Relaxed surfaces of SbGa3O6F2 (Cmmm)

Miller indices refer to the conventional cell with roughly a = 6.6 Å, b = 6.5 Å, c = 6.1 Å. A slab's termination, or an adsorbate's site, needn't be the most stable one. Unless it was free, the lattice is the bulk crystal's, which may come from another functional.

A (010) slab (8 F, 12 Ga, 24 O and 4 Sb atoms), relaxed in r2SCAN+rVV10:
48
Lattice="6.1202 0 0 0 6.6347 0 0 0 26.3399" pbc="T T F"
O 1.556 0 7.129
O 4.564 0 7.129
Ga 3.06 0 8.231
Sb 0 0 8.257
O 0 2.079 8.308
F 3.06 2.17 8.291
F 3.06 4.464 8.291
O 0 4.556 8.308
Ga 1.411 3.317 8.623
Ga 4.709 3.317 8.623
O 1.559 0 9.63
O 4.561 0 9.63
O 1.579 3.317 10.448
O 4.541 3.317 10.448
Ga 1.427 0 11.49
Ga 4.693 0 11.49
O 0 1.335 11.598
F 3.06 1.276 11.576
O 0 5.299 11.598
F 3.06 5.359 11.576
Sb 0 3.317 11.721
Ga 3.06 3.317 11.71
O 1.581 3.317 12.93
O 4.539 3.317 12.93
O 1.581 0 13.41
O 4.539 0 13.41
Sb 0 0 14.619
Ga 3.06 0 14.63
O 0 1.982 14.741
O 0 4.653 14.741
F 3.06 2.042 14.764
F 3.06 4.593 14.764
Ga 1.427 3.317 14.85
Ga 4.693 3.317 14.85
O 1.579 0 15.892
O 4.541 0 15.892
O 1.559 3.317 16.71
O 4.561 3.317 16.71
Ga 1.411 0 17.717
Ga 4.709 0 17.717
F 3.06 1.147 18.049
O 0 1.238 18.032
O 0 5.396 18.032
F 3.06 5.488 18.049
Sb 0 3.317 18.082
Ga 3.06 3.317 18.109
O 1.556 3.317 19.211
O 4.564 3.317 19.211

A (100) slab (8 F, 12 Ga, 24 O and 4 Sb atoms), relaxed in r2SCAN+rVV10:
48
Lattice="6.1202 0 0 0 6.361 0 0 0 26.859" pbc="T T F"
O 0 0 7.119
F 3.06 0 7.296
Ga 1.395 0 8.268
Ga 4.726 0 8.268
O 1.556 1.965 8.429
O 4.565 1.965 8.429
O 1.556 4.396 8.429
O 4.565 4.396 8.429
Ga 3.06 3.181 8.615
Sb 0 3.181 8.7
F 3.06 0 9.718
O 0 0 9.754
O 0 3.181 10.599
F 3.06 3.181 10.552
Sb 0 0 11.704
Ga 3.06 0 11.657
O 1.58 1.266 11.78
O 4.54 1.266 11.78
O 1.58 5.095 11.78
O 4.54 5.095 11.78
Ga 1.443 3.181 11.914
Ga 4.677 3.181 11.914
F 3.06 3.181 13.06
O 0 3.181 13.161
O 0 0 13.698
F 3.06 0 13.799
Ga 1.443 0 14.945
Ga 4.677 0 14.945
O 1.58 1.914 15.079
O 4.54 1.914 15.079
O 1.58 4.447 15.079
O 4.54 4.447 15.079
Sb 0 3.181 15.156
Ga 3.06 3.181 15.202
O 0 0 16.26
F 3.06 0 16.307
O 0 3.181 17.105
F 3.06 3.181 17.141
Sb 0 0 18.159
Ga 3.06 0 18.244
O 1.556 1.215 18.43
O 4.565 1.215 18.43
O 1.556 5.146 18.43
O 4.565 5.146 18.43
Ga 1.395 3.181 18.591
Ga 4.726 3.181 18.591
F 3.06 3.181 19.563
O 0 3.181 19.74

A (110) slab (6 F, 9 Ga, 18 O and 3 Sb atoms), relaxed in r2SCAN+rVV10 with the first 15 atoms held:
36
Lattice="4.5957 0 0 0 6.1202 0 0 0 27.577" pbc="T T F"
O 0.678 1.58 11.254
O 0.678 4.54 11.254
O 2.956 0 11.732
F 2.912 3.06 11.774
Ga 2.008 1.431 12.641
Ga 2.008 4.69 12.641
O 1.06 0 13.55
F 1.103 3.06 13.508
O 3.337 1.58 14.028
O 3.337 4.54 14.028
Sb 4.209 0 14.936
Ga 4.209 3.06 14.936
O 0.485 1.58 15.845
O 0.485 4.54 15.845
O 2.762 0 16.323
O 2.772 0 7.045
F 2.708 3.06 7.188
Ga 2.284 1.39 8.103
Ga 2.284 4.73 8.103
O 1.123 0 8.937
F 1.123 3.06 8.869
O 3.487 1.578 9.51
O 3.487 4.542 9.51
Sb 4.397 0 10.382
Ga 4.41 3.06 10.358
F 2.716 3.06 16.352
Ga 1.816 1.438 17.201
Ga 1.816 4.682 17.201
O 0.84 0 18.044
F 0.844 3.06 18.077
O 3.036 1.562 18.629
O 3.036 4.558 18.629
Sb 4.098 0 19.43
Ga 4.056 3.06 19.546
O 0.084 1.525 20.468
O 0.084 4.595 20.468

A (310) slab (10 F, 15 Ga, 30 O and 5 Sb atoms), relaxed in r2SCAN+rVV10:
60
Lattice="6.1202 0 0 0 10.1018 0 0 0 24.7246" pbc="T T F"
O 4.673 4.85 7.434
O 1.556 5.119 7.675
O 0.037 0.639 8.102
F 3.059 0.577 8.232
Ga 3.127 3.995 8.205
O 1.607 2.827 8.447
Sb 6.082 3.887 8.352
Ga 1.43 6.76 8.393
F 3.037 7.607 8.38
O 6.053 7.68 8.488
O 4.499 2.78 8.751
Ga 4.72 0.944 9.164
Ga 1.441 0.959 9.219
F 3.083 4.772 10.021
O 0.012 4.769 10.061
O 1.578 9.338 10.112
O 4.507 9.415 10.098
Ga 3.082 8.203 10.304
Sb 6.053 8.244 10.339
F 2.971 1.536 10.499
O 0.036 1.562 10.52
O 1.582 6.86 10.451
O 4.522 6.987 10.735
Ga 4.68 5.175 11.331
Ga 1.447 5.141 11.361
O 4.542 3.392 11.912
O 1.587 3.389 11.962
O 6.108 8.737 12.249
F 3.074 8.785 12.314
Sb 0 2.179 12.362
Ga 3.06 2.179 12.362
F 3.046 5.675 12.41
O 0.012 5.723 12.475
O 1.578 0.966 12.812
O 4.533 0.968 12.762
Ga 1.44 9.285 13.394
Ga 4.673 9.319 13.363
O 1.599 7.472 13.99
F 3.149 2.822 14.226
O 6.084 2.795 14.204
O 4.539 7.599 14.273
Sb 0.067 6.215 14.385
Ga 3.039 6.257 14.42
O 1.613 5.044 14.626
O 4.542 5.122 14.613
F 3.038 9.687 14.703
O 6.108 9.691 14.663
Ga 4.679 3.399 15.505
Ga 1.4 3.414 15.56
O 1.621 1.578 15.974
O 0.068 6.78 16.236
O 4.513 1.53 16.277
F 3.084 6.852 16.344
Ga 4.69 7.7 16.331
Sb 0.038 0.47 16.373
Ga 2.993 0.362 16.52
F 3.061 3.781 16.492
O 6.084 3.718 16.623
O 4.564 9.34 17.05
O 1.447 9.609 17.291

A (001) slab (8 F, 12 Ga, 24 O and 4 Sb atoms), relaxed in r2SCAN+rVV10:
48
Lattice="4.5957 0 0 0.3869 9.1833 0 0 0 26.5204" pbc="T T F"
F 3.574 3.483 6.768
F 1.409 5.7 6.768
Ga 0.193 4.592 7.416
O 3.683 0.995 8.642
O 1.299 8.188 8.642
O 1.11 3.642 8.732
O 3.872 5.541 8.732
Ga 2.457 2.287 8.956
Ga 2.526 6.897 8.956
Sb 0 0 10.069
O 1.405 1.419 10.258
O 3.33 3.279 10.315
O 1.652 5.904 10.315
O 3.578 7.765 10.258
Sb 0.193 4.592 10.361
O 3.719 0.894 11.724
Ga 2.383 2.252 11.692
Ga 2.6 6.932 11.692
O 1.263 8.289 11.724
O 1.053 3.661 11.874
O 3.929 5.523 11.874
Ga 0 0 13.156
F 1.496 1.424 13.259
F 3.293 3.168 13.261
F 1.689 6.015 13.261
F 3.487 7.76 13.259
Ga 0.193 4.592 13.364
O 3.736 0.931 14.647
O 1.247 8.252 14.647
Ga 2.407 2.34 14.828
O 1.07 3.698 14.796
O 3.913 5.486 14.796
Ga 2.576 6.843 14.828
Sb 0 0 16.159
O 1.459 1.312 16.205
O 3.524 7.871 16.205
O 3.384 3.173 16.263
O 1.598 6.01 16.263
Sb 0.193 4.592 16.452
Ga 2.332 2.305 17.564
Ga 2.65 6.878 17.564
O 3.679 0.95 17.788
O 1.304 8.234 17.788
O 1.106 3.596 17.878
O 3.877 5.587 17.878
Ga 0 0 19.105
F 1.215 1.108 19.752
F 3.767 8.075 19.752

A (100) slab (12 F, 18 Ga, 36 O and 6 Sb atoms), relaxed in r2SCAN+rVV10 with the first 24 atoms held:
72
Lattice="6.1202 0 0 0 6.361 0 0 0 33.4937" pbc="T T F"
O 0 0 13.775
F 3.06 0 13.835
Ga 1.431 0 15.088
Ga 4.69 0 15.088
O 1.58 1.921 15.088
O 4.54 1.921 15.088
Sb 0 3.181 15.088
Ga 3.06 3.181 15.088
O 1.58 4.44 15.088
O 4.54 4.44 15.088
F 3.06 0 16.341
O 0 0 16.402
O 0 3.181 17.092
F 3.06 3.181 17.153
Sb 0 0 18.406
Ga 3.06 0 18.406
O 1.58 1.259 18.406
O 4.54 1.259 18.406
Ga 1.431 3.181 18.406
Ga 4.69 3.181 18.406
O 1.58 5.102 18.406
O 4.54 5.102 18.406
O 0 3.181 19.719
F 3.06 3.181 19.658
O 0 0 7.176
F 3.06 0 7.347
Ga 1.396 0 8.326
Ga 4.724 0 8.326
O 1.558 1.967 8.443
O 4.562 1.967 8.443
O 1.558 4.394 8.443
O 4.562 4.394 8.443
Ga 3.06 3.181 8.614
Sb 0 3.181 8.692
O 0 0 9.811
F 3.06 0 9.772
O 0 3.181 10.589
F 3.06 3.181 10.562
Ga 3.06 0 11.74
Sb 0 0 11.774
O 1.579 1.27 11.814
O 4.541 1.27 11.814
O 1.579 5.091 11.814
O 4.541 5.091 11.814
Ga 1.443 3.181 11.884
Ga 4.677 3.181 11.884
O 0 3.181 13.13
F 3.06 3.181 13.059
O 0 0 20.364
F 3.06 0 20.435
Ga 1.443 0 21.61
Ga 4.677 0 21.61
O 1.579 1.91 21.679
O 4.541 1.91 21.679
Sb 0 3.181 21.72
O 1.579 4.451 21.679
O 4.541 4.451 21.679
Ga 3.06 3.181 21.754
O 0 0 22.904
F 3.06 0 22.931
O 0 3.181 23.683
F 3.06 3.181 23.722
Sb 0 0 24.802
Ga 3.06 0 24.88
O 1.558 1.214 25.051
O 4.562 1.214 25.051
O 1.558 5.147 25.051
O 4.562 5.147 25.051
Ga 1.396 3.181 25.167
Ga 4.724 3.181 25.167
F 3.06 3.181 26.147
O 0 3.181 26.317

A (010) slab (12 F, 18 Ga, 36 O and 6 Sb atoms), relaxed in r2SCAN+rVV10 with the first 24 atoms held:
72
Lattice="6.1202 0 0 0 6.6347 0 0 0 32.7009" pbc="T T F"
O 1.58 0 13.501
O 4.54 0 13.501
Sb 0 0 14.76
Ga 3.06 0 14.76
O 0 2.004 14.76
F 3.06 2.064 14.76
Ga 1.431 3.317 14.76
Ga 4.69 3.317 14.76
O 0 4.631 14.76
F 3.06 4.57 14.76
O 1.58 0 16.019
O 4.54 0 16.019
O 1.58 3.317 16.682
O 4.54 3.317 16.682
Ga 1.431 0 17.941
Ga 4.69 0 17.941
O 0 1.313 17.941
F 3.06 1.253 17.941
Sb 0 3.317 17.941
Ga 3.06 3.317 17.941
O 0 5.321 17.941
F 3.06 5.382 17.941
O 1.58 3.317 19.2
O 4.54 3.317 19.2
O 1.559 0 7.19
O 4.562 0 7.19
Sb 0 0 8.317
Ga 3.06 0 8.296
O 0 2.079 8.309
F 3.06 2.172 8.283
F 3.06 4.463 8.283
O 0 4.556 8.309
Ga 1.412 3.317 8.596
Ga 4.708 3.317 8.596
O 1.558 0 9.694
O 4.562 0 9.694
O 1.579 3.317 10.422
O 4.541 3.317 10.422
Ga 1.427 0 11.572
Ga 4.693 0 11.572
O 0 1.338 11.632
F 3.06 1.277 11.62
O 0 5.297 11.632
F 3.06 5.358 11.62
Sb 0 3.317 11.683
Ga 3.06 3.317 11.671
O 1.584 3.317 12.885
O 4.536 3.317 12.885
O 1.584 0 19.815
O 4.536 0 19.815
Sb 0 0 21.018
Ga 3.06 0 21.03
O 0 1.979 21.069
F 3.06 2.04 21.081
Ga 1.427 3.317 21.129
Ga 4.693 3.317 21.129
F 3.06 4.594 21.081
O 0 4.655 21.069
O 1.579 0 22.279
O 4.541 0 22.279
O 1.558 3.317 23.007
O 4.562 3.317 23.007
Ga 1.412 0 24.105
Ga 4.708 0 24.105
F 3.06 1.145 24.418
O 0 1.238 24.392
Sb 0 3.317 24.384
Ga 3.06 3.317 24.405
O 0 5.396 24.392
F 3.06 5.489 24.418
O 1.559 3.317 25.511
O 4.562 3.317 25.511
